Relaxed point defects in SbBiCu2S4 (Pmn21)

Each is one defect in a periodic cell, named by the atoms that it adds and removes. Nearby atoms may have rearranged, and its site needn't be the most stable one. Unless it was free, the lattice is the bulk crystal's, which may come from another functional.

One interstitial Sb atom (Bi8Cu16S32Sb9, charge +3), relaxed in r2SCAN+rVV10:
65
Lattice="7.6568 -6.1038 0 -7.6568 -6.1038 0 0 0 -14.3815" pbc="T T T"
Sb 0.01 -6.065 -14.329
Sb -0.007 -0.13 -13.451
Sb -3.917 -6.261 -13.437
Sb 3.887 -6.263 -13.398
S 0.005 -3.788 -13.135
S -3.819 -3.85 -12.984
S 3.811 -3.848 -12.974
S 0.004 -9.938 -12.944
Cu -1.943 -9.257 -11.894
Cu 1.947 -9.247 -11.886
S -2.029 -6.993 -11.861
Cu -1.946 -3.065 -11.918
Cu 1.942 -3.063 -11.898
S 2.03 -6.982 -11.816
S -5.769 -6.896 -11.805
S 5.771 -6.898 -11.803
Sb -0.023 -5.483 -10.923
S -1.919 -9.979 -9.759
S 1.934 -9.981 -9.751
Cu -2.422 -6.102 -9.807
Cu -5.762 -6.145 -9.658
Cu 5.783 -6.143 -9.663
S -1.938 -3.839 -9.748
S 1.927 -3.845 -9.736
Cu 2.244 -6.169 -9.645
S 0.07 -6.807 -8.522
S 0.008 -0.695 -8.528
S -3.94 -6.843 -8.417
S 3.963 -6.835 -8.43
Bi 0.007 -9.375 -8.065
Bi 3.894 -3.274 -7.956
Bi -3.884 -3.254 -7.939
Bi 0.007 -3.169 -7.87
Sb -1.969 -5.985 -6.324
Sb 1.973 -5.984 -6.302
Sb -5.776 -5.962 -6.222
Sb 5.772 -5.963 -6.22
S -1.9 -8.404 -5.799
S 1.909 -8.406 -5.783
S -1.904 -2.283 -5.726
S 1.915 -2.286 -5.736
Cu -3.802 -9.174 -4.77
Cu -3.844 -3.069 -4.765
Cu -0.001 -9.167 -4.725
S 0 -5.347 -4.749
Cu 0.008 -3.063 -4.733
S 0.006 -11.435 -4.576
S -3.816 -5.346 -4.639
S 3.837 -5.345 -4.622
S -3.788 -8.407 -2.627
S 0 -8.402 -2.586
S 3.796 -8.409 -2.621
Cu 0.004 -6.124 -2.644
S 0.003 -2.253 -2.618
Cu 3.912 -6.152 -2.51
Cu -3.882 -6.149 -2.521
Cu 0.008 -12.193 -2.433
S -1.911 -5.34 -1.516
S 1.925 -5.342 -1.524
S -5.718 -5.44 -1.357
S 5.741 -5.444 -1.343
Bi -1.94 -2.768 -0.913
Bi 1.948 -2.771 -0.918
Bi -1.922 -9.033 -0.818
Bi 1.925 -9.031 -0.82

S in place of one Cu atom (Bi8Cu15S33Sb8, charge +1), relaxed in r2SCAN+rVV10:
64
Lattice="7.6568 -6.1038 0 -7.6568 -6.1038 0 0 0 -14.3815" pbc="T T T"
Sb -3.879 -6.152 -13.606
Sb 3.756 -6.153 -13.509
Sb -0.046 -0.11 -13.538
Sb -0.032 -6.255 -13.276
S -3.788 -3.737 -12.972
S -0.011 -9.912 -12.949
S -0.006 -3.8 -12.94
S 3.757 -3.734 -12.918
Cu -1.93 -9.135 -11.903
Cu 1.902 -9.14 -11.904
S -5.763 -6.802 -11.917
S 5.698 -6.839 -11.908
Cu -1.888 -3.021 -11.9
Cu 1.864 -2.976 -11.902
S -1.934 -6.86 -11.756
S 1.845 -6.869 -11.716
S -1.885 -9.963 -9.789
S 1.942 -9.965 -9.79
S -1.91 -3.841 -9.783
S 1.948 -3.825 -9.786
Cu -5.738 -6.143 -9.731
Cu 5.729 -6.144 -9.75
Cu -1.86 -6.112 -9.622
Cu 1.876 -6.096 -9.595
S -3.833 -6.823 -8.582
S 3.835 -6.806 -8.571
S -0.014 -0.718 -8.64
S 0.001 -6.806 -8.485
Bi 0.02 -3.238 -8.079
Bi 0.028 -9.354 -8.049
Bi 3.862 -3.284 -8.04
Bi -3.809 -3.24 -8.042
Sb -5.443 -6.064 -6.528
Sb 5.7 -6.039 -6.528
Sb -1.751 -6.009 -6.223
Sb 1.958 -5.999 -6.191
S -1.925 -2.302 -5.826
S 2.008 -2.321 -5.832
S -1.868 -8.425 -5.743
S 1.94 -8.421 -5.728
S 0.101 -11.531 -4.906
Cu 0.033 -3.066 -4.865
Cu -3.783 -9.186 -4.681
Cu 0.041 -9.236 -4.676
S -3.765 -5.361 -4.687
S 3.919 -5.362 -4.668
Cu -3.8 -3.079 -4.681
S 0.065 -5.331 -4.555
S 7.192 -6.217 -3.037
S -0.016 -2.136 -2.793
S -3.79 -8.355 -2.556
S 3.79 -8.353 -2.551
S -0.032 -8.455 -2.548
Cu -3.801 -6.07 -2.531
Cu 3.724 -6.07 -2.515
Cu -0.001 -6.169 -2.402
S -1.924 -5.36 -1.43
S 1.879 -5.322 -1.424
S -5.573 -5.422 -1.156
S 5.436 -5.393 -1.022
Bi 1.896 -8.962 -0.78
Bi -1.991 -2.896 -0.784
Bi 1.938 -2.828 -0.846
Bi -1.94 -8.931 -0.723

S in place of one Bi atom (Bi7Cu16S33Sb8, charge +1), loosely relaxed in r2SCAN+rVV10:
64
Lattice="7.6568 -6.1038 0 -7.6568 -6.1038 0 0 0 -14.3815" pbc="T T T"
Sb -3.856 -6.211 -13.5
Sb 0.007 -6.219 -13.515
Sb 3.865 -6.219 -13.473
Sb 0.001 -0.154 -13.451
S 0.002 -9.929 -13.002
S -3.839 -3.809 -12.928
S 0.002 -3.82 -12.935
S 3.857 -3.819 -12.896
Cu -1.871 -9.153 -11.886
Cu 1.894 -9.17 -11.88
S -1.935 -6.865 -11.892
S 1.933 -6.873 -11.874
Cu -1.907 -3.051 -11.885
Cu 1.914 -3.06 -11.884
S -5.757 -6.868 -11.814
S 5.772 -6.857 -11.792
S -1.706 -9.892 -9.755
S 1.753 -9.932 -9.788
S -1.972 -3.868 -9.757
Cu -5.819 -6.08 -9.666
Cu -1.921 -6.144 -9.732
Cu 1.905 -6.135 -9.719
S 1.943 -3.858 -9.741
Cu 5.842 -6.077 -9.641
S -0.02 -7.051 -8.82
S -0.043 -9.125 -8.631
S -3.85 -6.761 -8.611
S 3.846 -6.745 -8.611
S 0.013 -0.724 -8.487
Bi -0.032 -3.29 -8.066
Bi 3.753 -9.213 -7.953
Bi 3.84 -3.097 -7.913
Sb 5.792 -5.952 -6.314
Sb -5.777 -5.941 -6.322
Sb -1.894 -5.997 -6.206
Sb 1.904 -5.99 -6.203
S -1.91 -8.413 -5.774
S 1.914 -8.407 -5.781
S -1.921 -2.276 -5.787
S 1.941 -2.283 -5.802
Cu 0.007 -9.203 -4.796
Cu -3.819 -9.154 -4.709
S -3.808 -5.334 -4.66
S 3.816 -5.335 -4.651
Cu -3.828 -3.05 -4.733
Cu 0.006 -3.05 -4.743
S 0.012 -11.477 -4.64
S 0.002 -5.323 -4.569
S -3.836 -8.361 -2.581
S 0.007 -8.384 -2.642
S 3.855 -8.372 -2.594
S 0.018 -2.278 -2.589
Cu -7.65 -6.106 -2.462
Cu -3.808 -6.081 -2.505
Cu 3.822 -6.094 -2.498
Cu 0.01 -6.109 -2.435
S -5.725 -5.406 -1.424
S 5.739 -5.411 -1.423
S -1.916 -5.416 -1.347
S 1.934 -5.419 -1.341
Bi -1.894 -9.003 -0.893
Bi 1.917 -8.996 -0.896
Bi -1.9 -2.884 -0.86
Bi 1.92 -2.887 -0.847

S in place of one Sb atom (Bi8Cu16S33Sb7, charge +1), loosely relaxed in r2SCAN+rVV10:
64
Lattice="7.6568 -6.1038 0 -7.6568 -6.1038 0 0 0 -14.3815" pbc="T T T"
Sb 3.944 -6.168 -13.698
Sb 0.09 -0.119 -13.471
Sb -3.752 -6.223 -13.393
S -0.017 -9.898 -12.988
S 0.323 -5.978 -13.011
S 3.838 -3.824 -12.994
S -3.822 -3.763 -12.934
S 0.11 -3.936 -12.805
Cu 1.859 -9.036 -11.959
Cu -1.955 -9.202 -11.887
S 5.779 -6.88 -11.924
S 1.901 -6.739 -11.892
Cu -1.872 -3.052 -11.88
Cu 1.977 -3.048 -11.853
S -5.759 -6.879 -11.825
S -2.165 -6.993 -11.743
S 1.903 -9.926 -9.855
S -1.918 -9.991 -9.768
S -1.9 -3.867 -9.783
Cu 5.74 -6.168 -9.733
Cu -5.747 -6.102 -9.69
Cu -1.965 -6.138 -9.702
Cu 1.864 -6.124 -9.684
S 1.954 -3.843 -9.741
S 3.807 -6.826 -8.695
S -0.043 -6.806 -8.626
S -0.013 -0.705 -8.618
S -3.875 -6.771 -8.49
Bi 0.018 -9.32 -8.099
Bi -3.851 -3.203 -8.105
Bi 0.003 -3.209 -8.051
Bi 3.854 -3.205 -8.015
Sb -5.733 -5.99 -6.339
Sb -1.92 -5.962 -6.275
Sb 1.885 -5.983 -6.28
Sb 5.76 -5.977 -6.328
S -1.92 -8.375 -5.759
S 1.916 -8.394 -5.764
S -1.932 -2.293 -5.813
S 1.902 -2.284 -5.764
Cu -0.005 -9.172 -4.775
Cu -0.023 -3.059 -4.759
S -0.052 -11.45 -4.669
Cu -3.825 -9.147 -4.73
S -3.848 -5.334 -4.665
S 3.822 -5.324 -4.699
Cu -3.825 -3.051 -4.736
S 0.003 -5.336 -4.624
S -3.845 -8.354 -2.596
S -0.027 -8.407 -2.621
S 3.859 -8.361 -2.598
Cu 3.844 -6.073 -2.581
S -0.019 -2.252 -2.634
Cu -3.855 -6.066 -2.514
Cu -0.001 -6.135 -2.481
Cu 7.614 -6.081 -2.509
S 1.943 -5.463 -1.462
S -5.781 -5.393 -1.464
S -1.919 -5.483 -1.419
S 5.693 -5.395 -1.364
Bi 1.885 -8.994 -0.886
Bi -1.91 -2.985 -0.907
Bi 1.887 -2.952 -0.926
Bi -1.914 -8.926 -0.836

Cu in place of one S atom (Bi8Cu17S31Sb8, charge +1), loosely relaxed in r2SCAN+rVV10:
64
Lattice="7.6568 -6.1038 0 -7.6568 -6.1038 0 0 0 -14.3815" pbc="T T T"
Sb -3.842 -6.247 -13.483
Sb 0.001 -6.23 -13.494
Sb 3.843 -6.247 -13.484
Sb 0.001 -0.158 -13.431
S 0.001 -9.955 -12.936
S -3.814 -3.848 -12.939
S 0 -3.83 -12.939
S 3.815 -3.848 -12.939
Cu -1.927 -9.199 -11.911
Cu 1.929 -9.199 -11.912
Cu -1.909 -3.072 -11.878
Cu 1.91 -3.072 -11.878
S -5.733 -6.898 -11.809
S -1.885 -6.926 -11.835
S 1.887 -6.925 -11.836
S 5.734 -6.898 -11.809
S -1.899 -9.924 -9.766
S 1.9 -9.924 -9.766
Cu -2.192 -6.055 -9.819
Cu 2.194 -6.054 -9.819
Cu -5.723 -6.102 -9.675
Cu 5.724 -6.102 -9.676
S -1.854 -3.859 -9.739
S 1.855 -3.859 -9.739
S -3.839 -6.819 -8.524
S 3.841 -6.819 -8.525
Cu 0.001 -6.303 -8.477
S 0 -0.624 -8.549
Bi 0.001 -8.978 -8.122
Bi -3.841 -3.265 -8.062
Bi 3.842 -3.266 -8.061
Bi 0.001 -3.088 -7.927
Sb -1.845 -6.025 -6.315
Sb 1.847 -6.023 -6.314
Sb -5.76 -5.936 -6.265
Sb 5.763 -5.936 -6.266
S -1.915 -8.415 -5.779
S 1.917 -8.414 -5.779
S -1.931 -2.262 -5.756
S 1.932 -2.262 -5.756
Cu 0.001 -9.181 -4.771
S -3.79 -5.334 -4.659
S 3.792 -5.334 -4.66
Cu -3.818 -3.071 -4.708
Cu 0.001 -3.051 -4.746
Cu 3.819 -3.07 -4.709
S 0.001 -11.449 -4.599
S 0.001 -5.333 -4.63
S -3.816 -8.376 -2.587
S 0.001 -8.404 -2.611
S 3.816 -8.375 -2.586
S 0.001 -2.288 -2.587
Cu -3.806 -6.09 -2.515
Cu 0.001 -6.126 -2.488
Cu 3.807 -6.089 -2.515
Cu 0.001 -0.005 -2.439
S -5.717 -5.443 -1.398
S -1.904 -5.436 -1.373
S 1.906 -5.436 -1.373
S 5.718 -5.443 -1.398
Bi -1.908 -9.025 -0.868
Bi 1.909 -9.025 -0.868
Bi -1.915 -2.911 -0.858
Bi 1.915 -2.912 -0.858

Cu in place of one S atom (Bi8Cu17S31Sb8, charge +3), relaxed in r2SCAN+rVV10:
64
Lattice="7.6568 -6.1038 0 -7.6568 -6.1038 0 0 0 -14.3815" pbc="T T T"
Sb -3.844 -6.226 -13.426
Sb -0.001 -6.211 -13.397
Sb 3.841 -6.227 -13.425
Sb 0 -0.144 -13.415
S 0 -9.923 -12.991
S -3.817 -3.821 -12.938
S -0.001 -3.8 -12.914
S 3.816 -3.82 -12.938
Cu -1.902 -9.144 -11.982
Cu 1.903 -9.145 -11.983
Cu -1.928 -3.04 -11.874
Cu 1.926 -3.04 -11.874
S -5.752 -6.872 -11.798
S -1.941 -6.88 -11.821
S 1.94 -6.88 -11.821
S 5.751 -6.872 -11.798
S -1.941 -9.93 -9.827
S 1.942 -9.93 -9.827
S -1.91 -3.839 -9.762
S 1.912 -3.838 -9.762
Cu -5.756 -6.1 -9.682
Cu -1.933 -6.117 -9.682
Cu 1.934 -6.117 -9.682
Cu 5.756 -6.101 -9.682
S 0 -6.795 -8.629
S -3.846 -6.768 -8.544
S 3.846 -6.768 -8.544
S 0 -0.641 -8.546
Bi 0 -9.316 -8.156
Bi -3.826 -3.198 -8.047
Bi 0.001 -3.183 -8.044
Bi 3.827 -3.197 -8.047
Sb -5.701 -6.011 -6.305
Sb -1.897 -6.008 -6.276
Sb 1.899 -6.008 -6.278
Sb 5.704 -6.011 -6.304
S -1.949 -8.385 -5.661
S 1.95 -8.386 -5.664
S -1.92 -2.299 -5.725
S 1.92 -2.298 -5.724
Cu 0.001 -9.267 -5.05
S -3.805 -5.321 -4.668
S 3.806 -5.321 -4.67
Cu 0 -3.067 -4.719
S 0.002 -11.478 -4.594
S 0.001 -5.357 -4.634
Cu -3.792 -3.059 -4.648
Cu 3.793 -3.059 -4.648
Cu -0.013 -10.114 -2.615
S -3.832 -8.323 -2.559
S 3.826 -8.324 -2.559
Cu -3.927 -6.052 -2.527
Cu 3.926 -6.052 -2.528
S -0.001 -2.463 -2.523
Cu -0.001 -5.674 -2.435
Cu 0.011 -0.301 -2.403
S -5.794 -5.263 -1.536
S 5.798 -5.265 -1.542
S -1.973 -5.489 -1.441
S 1.972 -5.488 -1.441
Bi -1.752 -8.829 -0.988
Bi 1.74 -8.826 -0.996
Bi -1.998 -2.977 -0.804
Bi 1.992 -2.976 -0.803

Cu in place of one S atom (Bi8Cu17S31Sb8, charge -1), loosely relaxed in r2SCAN+rVV10:
64
Lattice="7.6568 -6.1038 0 -7.6568 -6.1038 0 0 0 -14.3815" pbc="T T T"
Sb -0.001 -6.251 -13.573
Sb -3.83 -6.26 -13.502
Sb 3.828 -6.26 -13.508
Sb -0.001 -0.198 -13.36
S 0.001 -9.976 -12.96
S -3.828 -3.841 -12.995
S -0.003 -3.836 -12.991
S 3.817 -3.84 -12.992
Cu -1.925 -9.18 -11.922
Cu 1.921 -9.178 -11.912
S -1.904 -6.894 -11.895
S 1.894 -6.892 -11.894
Cu -1.914 -3.085 -11.89
Cu 1.907 -3.081 -11.889
S -5.712 -6.907 -11.798
S 5.707 -6.911 -11.802
S -1.923 -9.99 -9.802
S 1.936 -9.991 -9.795
S -1.859 -3.9 -9.782
S 1.862 -3.902 -9.782
Cu -1.871 -6.186 -9.737
Cu 1.875 -6.189 -9.735
Cu -5.714 -6.155 -9.619
Cu 5.721 -6.154 -9.628
S -3.769 -6.864 -8.68
S 3.777 -6.852 -8.674
S 0.002 -6.897 -8.604
S 0.001 -0.635 -8.627
Bi 0 -9.426 -8.064
Bi -3.79 -3.226 -8.069
Bi 3.807 -3.236 -8.078
Bi 0.002 -3.073 -8.011
Sb -1.94 -5.983 -6.437
Sb 1.947 -5.985 -6.438
Sb -5.735 -5.704 -5.871
S -1.965 -8.388 -5.815
S 1.969 -8.388 -5.81
Sb 5.756 -5.702 -5.832
S -1.895 -2.122 -5.776
S 1.909 -2.123 -5.785
Cu 0.001 -8.842 -4.812
S 0.001 -5.314 -4.808
Cu -3.724 -2.994 -4.76
Cu 0.008 -3.016 -4.807
Cu 3.733 -2.993 -4.76
S -3.588 -5.276 -4.619
S 3.587 -5.273 -4.62
Cu 0.02 -11.387 -4.29
Cu -0.012 -6.13 -2.689
S -3.833 -8.368 -2.593
S -0.007 -8.429 -2.65
S 3.826 -8.368 -2.596
S -0.005 -2.278 -2.618
Cu -3.729 -6.098 -2.502
Cu 3.718 -6.099 -2.508
Cu -0.02 -0.125 -1.995
S -5.676 -5.398 -1.53
S 5.644 -5.402 -1.485
S -1.841 -5.455 -1.4
S 1.826 -5.458 -1.402
Bi -1.922 -9.01 -0.879
Bi 1.909 -9.016 -0.889
Bi -1.916 -2.935 -0.874
Bi 1.903 -2.933 -0.874

Cu in place of one S atom (Bi8Cu17S31Sb8, charge -3), loosely relaxed in r2SCAN+rVV10:
64
Lattice="7.6568 -6.1038 0 -7.6568 -6.1038 0 0 0 -14.3815" pbc="T T T"
Sb 0.162 -0.131 -13.665
Sb 0.149 -6.212 -13.617
Sb -3.756 -6.278 -13.389
Sb 3.917 -6.269 -13.317
S 0.083 -9.826 -13.147
S -3.817 -3.817 -12.999
S -0.005 -3.711 -13.019
S 3.811 -3.841 -12.896
Cu -1.813 -9.123 -12.078
Cu 1.945 -9.135 -11.971
Cu -1.971 -3.032 -11.893
Cu 1.916 -2.991 -11.92
S -1.874 -6.859 -11.789
S 1.949 -6.863 -11.806
S -5.728 -6.811 -11.809
S 5.693 -6.876 -11.717
S -1.959 -9.865 -9.895
S 1.847 -9.916 -9.84
S -1.986 -3.825 -9.763
S 1.81 -3.773 -9.797
Cu -1.849 -6.077 -9.662
Cu 1.851 -6.06 -9.692
Cu -5.81 -6.101 -9.643
Cu 5.785 -6.012 -9.644
S -0.006 -6.807 -8.547
S -3.856 -6.674 -8.463
S -0.058 -0.691 -8.548
S 3.782 -6.458 -8.355
Bi -0.114 -9.354 -8.163
Bi 3.686 -3.31 -7.988
Bi -3.983 -3.211 -7.975
Bi -0.104 -3.237 -8.036
Sb -5.346 -5.851 -6.602
Sb 2.151 -5.929 -6.45
Sb 5.926 -5.962 -6.163
Sb -1.706 -5.942 -6.117
S 1.99 -2.417 -5.926
S 2.059 -8.401 -5.775
S -1.854 -8.373 -5.662
S -1.809 -2.306 -5.739
Cu 0.123 -9.14 -4.973
Cu 0.124 -3.171 -4.755
Cu 3.854 -3.091 -4.783
Cu -3.693 -3.072 -4.682
S -3.727 -5.362 -4.617
S 3.912 -5.384 -4.64
S 0.107 -11.367 -4.528
S 0.089 -5.458 -4.512
Cu -0.476 -10.065 -2.711
S -3.912 -8.472 -2.634
S 3.737 -8.392 -2.572
S -0.052 -2.452 -2.575
Cu -3.905 -6.21 -2.507
Cu 3.856 -6.131 -2.479
Cu 0.029 -0.241 -2.456
Cu -0.09 -5.856 -2.335
S 5.714 -5.312 -1.45
S 1.858 -5.559 -1.283
S -2.059 -5.483 -1.338
Bi 1.37 -8.887 -1.183
S -5.786 -5.644 -1.161
Bi -1.963 -8.775 -0.919
Bi -2.078 -2.902 -0.811
Bi 1.842 -2.878 -0.741

Cu in place of one Bi atom (Bi7Cu17S32Sb8, charge -2), loosely relaxed in r2SCAN+rVV10:
64
Lattice="7.6568 -6.1038 0 -7.6568 -6.1038 0 0 0 -14.3815" pbc="T T T"
Sb -3.818 -6.233 -13.456
Sb 3.817 -6.234 -13.457
Sb -0.001 -0.119 -13.494
Sb 0 -6.25 -13.448
S -0.001 -9.917 -12.964
S -3.837 -3.815 -12.962
S 3.832 -3.816 -12.965
S -0.002 -3.832 -12.943
Cu -1.923 -9.178 -11.853
Cu -1.922 -3.044 -11.901
Cu 1.919 -3.045 -11.901
Cu 1.918 -9.178 -11.847
S -5.745 -6.865 -11.833
S -1.902 -6.882 -11.795
S 1.901 -6.882 -11.794
S 5.743 -6.864 -11.834
S -1.964 -3.795 -9.765
S 1.961 -3.795 -9.764
S -1.796 -9.968 -9.723
S 1.792 -9.969 -9.72
Cu -5.751 -6.141 -9.658
Cu -1.881 -6.071 -9.655
Cu 1.879 -6.07 -9.654
Cu 5.747 -6.139 -9.659
Cu -0.002 -8.818 -9.082
S -3.801 -6.804 -8.603
S 3.799 -6.804 -8.603
S -0.002 -0.719 -8.575
S -0.001 -6.721 -8.414
Bi -3.994 -3.235 -8.064
Bi -0.002 -3.239 -8.057
Bi 3.991 -3.234 -8.064
Sb -1.879 -6.028 -6.387
Sb 1.878 -6.027 -6.384
Sb -5.744 -5.976 -6.27
Sb 5.74 -5.977 -6.273
S -1.92 -8.403 -5.789
S 1.918 -8.403 -5.788
S -1.915 -2.276 -5.751
S 1.913 -2.276 -5.75
Cu -0.001 -9.159 -4.835
Cu -0.001 -3.058 -4.753
Cu 3.811 -9.15 -4.744
Cu -3.813 -9.15 -4.744
S -3.852 -5.332 -4.66
S -0.001 -5.345 -4.692
S 3.85 -5.331 -4.66
S -0.002 -11.432 -4.649
S -3.835 -8.38 -2.588
S 0 -8.395 -2.633
S 3.834 -8.379 -2.587
S -0.001 -2.29 -2.593
Cu -3.84 -6.096 -2.517
Cu -0.002 -6.112 -2.53
Cu 3.837 -6.096 -2.517
Cu -0.001 -0.01 -2.508
S -5.748 -5.429 -1.374
S -1.916 -5.432 -1.4
S 1.913 -5.431 -1.401
S 5.745 -5.428 -1.374
Bi -1.906 -8.998 -0.874
Bi 1.905 -8.999 -0.873
Bi -1.915 -2.911 -0.858
Bi 1.914 -2.911 -0.859

Cu in place of one Bi atom (Bi7Cu17S32Sb8, charge -1, atomic moments summing to 0.9 μB), loosely relaxed in r2SCAN+rVV10:
64
Lattice="7.6568 -6.1038 0 -7.6568 -6.1038 0 0 0 -14.3815" pbc="T T T"
Sb -3.822 -6.221 -13.467
Sb 0 -6.238 -13.451
Sb 3.82 -6.221 -13.466
Sb 0 -0.113 -13.483
S -3.833 -3.808 -12.957
S 3.83 -3.808 -12.958
S -0.001 -9.913 -12.947
S -0.001 -3.824 -12.926
Cu -1.927 -9.16 -11.852
Cu -1.922 -3.036 -11.884
Cu 1.92 -3.036 -11.885
Cu 1.924 -9.159 -11.85
S -5.743 -6.856 -11.838
S -1.91 -6.867 -11.815
S 1.908 -6.867 -11.814
S 5.742 -6.856 -11.838
S -1.959 -3.806 -9.756
S 1.957 -3.805 -9.756
S -1.826 -9.955 -9.729
S 1.818 -9.953 -9.727
Cu -5.747 -6.123 -9.67
Cu -1.856 -6.072 -9.676
Cu 1.857 -6.071 -9.675
Cu 5.743 -6.125 -9.671
Cu -0.006 -8.868 -9.085
S -3.794 -6.794 -8.625
S 3.791 -6.794 -8.623
S -0.002 -0.713 -8.596
S 0.001 -6.766 -8.464
Bi -3.98 -3.224 -8.057
Bi -0.002 -3.231 -8.068
Bi 3.976 -3.224 -8.056
Sb -1.876 -6.045 -6.361
Sb 1.875 -6.042 -6.36
Sb -5.753 -5.975 -6.292
Sb 5.75 -5.975 -6.294
S -1.916 -8.425 -5.784
S 1.913 -8.423 -5.783
S -1.921 -2.29 -5.756
S 1.918 -2.29 -5.757
Cu -0.001 -9.183 -4.81
Cu -3.811 -9.164 -4.731
Cu 3.809 -9.164 -4.731
S -3.833 -5.345 -4.66
S -0.001 -5.348 -4.667
S 3.832 -5.345 -4.659
Cu -0.002 -3.065 -4.746
S -0.001 -11.451 -4.64
S -3.836 -8.379 -2.591
S -0.001 -8.395 -2.63
S 3.835 -8.379 -2.591
S -0.001 -2.289 -2.596
Cu -3.833 -6.098 -2.509
Cu -0.002 -6.115 -2.508
Cu 3.831 -6.098 -2.509
Cu -0.002 -0.01 -2.492
S -5.743 -5.419 -1.387
S -1.915 -5.425 -1.395
S 1.913 -5.425 -1.396
S 5.74 -5.419 -1.387
Bi -1.904 -8.995 -0.868
Bi 1.903 -8.995 -0.868
Bi -1.911 -2.909 -0.851
Bi 1.909 -2.909 -0.852

Cu in place of one Sb atom (Bi8Cu17S32Sb7, charge -2), loosely relaxed in r2SCAN+rVV10:
64
Lattice="7.6568 -6.1038 0 -7.6568 -6.1038 0 0 0 -14.3815" pbc="T T T"
Sb -3.678 -6.266 -13.469
Sb 3.679 -6.266 -13.467
Sb 0.002 -0.144 -13.455
S 0 -3.739 -13.074
S 0.001 -9.94 -12.955
S -3.789 -3.838 -12.949
S 3.789 -3.838 -12.949
Cu 0.001 -5.872 -12.464
Cu -1.87 -2.981 -11.955
Cu 1.87 -2.981 -11.955
Cu -1.94 -9.208 -11.936
Cu 1.94 -9.208 -11.936
S -1.872 -6.935 -11.891
S 1.873 -6.935 -11.89
S -5.704 -6.812 -11.845
S 5.705 -6.812 -11.845
S -1.909 -9.94 -9.777
S 1.91 -9.939 -9.777
Cu -1.93 -6.133 -9.753
Cu 1.931 -6.133 -9.752
S -1.914 -3.841 -9.832
S 1.914 -3.841 -9.832
Cu -5.737 -6.113 -9.682
Cu 5.738 -6.113 -9.682
S -3.819 -6.783 -8.562
S 0 -6.77 -8.591
S 3.82 -6.784 -8.561
S 0 -0.708 -8.59
Bi -3.81 -3.213 -8.06
Bi 0 -3.239 -8.08
Bi 3.81 -3.213 -8.06
Bi 0 -9.289 -8.036
Sb -5.746 -5.985 -6.307
Sb -1.908 -5.967 -6.274
Sb 1.908 -5.967 -6.274
Sb 5.746 -5.985 -6.307
S -1.917 -8.383 -5.772
S 1.917 -8.383 -5.772
S -1.902 -2.293 -5.767
S 1.902 -2.293 -5.767
S 0 -11.446 -4.664
Cu 0 -9.159 -4.727
S -3.842 -5.337 -4.663
S 3.842 -5.337 -4.663
Cu -3.825 -3.051 -4.718
Cu 0 -3.078 -4.685
Cu 3.825 -3.051 -4.718
S 0 -5.363 -4.604
S -3.829 -8.357 -2.584
S 0 -8.379 -2.587
S 3.83 -8.357 -2.584
S 0 -2.25 -2.562
Cu 0 -12.17 -2.496
Cu -3.82 -6.063 -2.497
Cu 3.82 -6.063 -2.497
Cu 0 -6.112 -2.387
S -5.748 -5.392 -1.43
S -1.928 -5.439 -1.39
S 1.928 -5.44 -1.39
S 5.749 -5.392 -1.43
Bi -1.931 -8.999 -0.874
Bi 1.931 -8.999 -0.873
Bi -1.883 -2.948 -0.791
Bi 1.882 -2.949 -0.791

Cu in place of one Sb atom (Bi8Cu17S32Sb7, charge -1, atomic moments summing to 0.9 μB), loosely relaxed in r2SCAN+rVV10:
64
Lattice="7.6568 -6.1038 0 -7.6568 -6.1038 0 0 0 -14.3815" pbc="T T T"
Sb -3.689 -6.247 -13.467
Sb 3.691 -6.247 -13.466
Sb 0.002 -0.142 -13.446
S 0 -3.748 -13.051
S 0 -9.929 -12.939
S -3.783 -3.812 -12.946
S 3.784 -3.811 -12.945
Cu 0.002 -5.87 -12.445
Cu -1.94 -9.191 -11.915
Cu 1.942 -9.191 -11.916
S -1.881 -6.917 -11.884
S 1.882 -6.918 -11.883
Cu -1.858 -2.985 -11.928
Cu 1.858 -2.986 -11.928
S -5.704 -6.827 -11.846
S 5.706 -6.826 -11.846
S -1.91 -9.933 -9.769
S 1.91 -9.934 -9.77
S -1.919 -3.839 -9.814
S 1.919 -3.839 -9.814
Cu -5.738 -6.105 -9.692
Cu -1.93 -6.129 -9.743
Cu 1.931 -6.129 -9.742
Cu 5.738 -6.105 -9.692
S -3.824 -6.783 -8.574
S 0 -6.775 -8.605
S 3.825 -6.783 -8.574
S 0 -0.703 -8.608
Bi -3.814 -3.204 -8.06
Bi 0 -3.23 -8.081
Bi 3.814 -3.204 -8.06
Bi 0 -9.289 -8.047
Sb -5.749 -5.982 -6.325
Sb -1.904 -5.962 -6.289
Sb 1.904 -5.962 -6.289
Sb 5.748 -5.983 -6.325
S -1.92 -8.379 -5.762
S 1.92 -8.379 -5.762
S -1.905 -2.288 -5.764
S 1.905 -2.288 -5.763
S 0 -11.45 -4.669
Cu 0 -9.165 -4.735
S -3.842 -5.344 -4.665
S 3.842 -5.344 -4.664
Cu -3.823 -3.061 -4.716
Cu 0 -3.08 -4.699
Cu 3.823 -3.061 -4.715
S 0 -5.364 -4.599
S -3.837 -8.367 -2.585
S 0 -8.377 -2.598
S 3.837 -8.368 -2.585
S 0 -2.263 -2.574
Cu 0 -12.189 -2.511
Cu -3.822 -6.077 -2.512
Cu 3.822 -6.077 -2.512
Cu 0 -6.113 -2.39
S 1.935 -5.45 -1.395
S -5.748 -5.414 -1.432
S -1.935 -5.45 -1.394
S 5.748 -5.414 -1.432
Bi -1.916 -9.004 -0.866
Bi 1.917 -9.004 -0.866
Bi -1.872 -2.959 -0.811
Bi 1.872 -2.96 -0.811
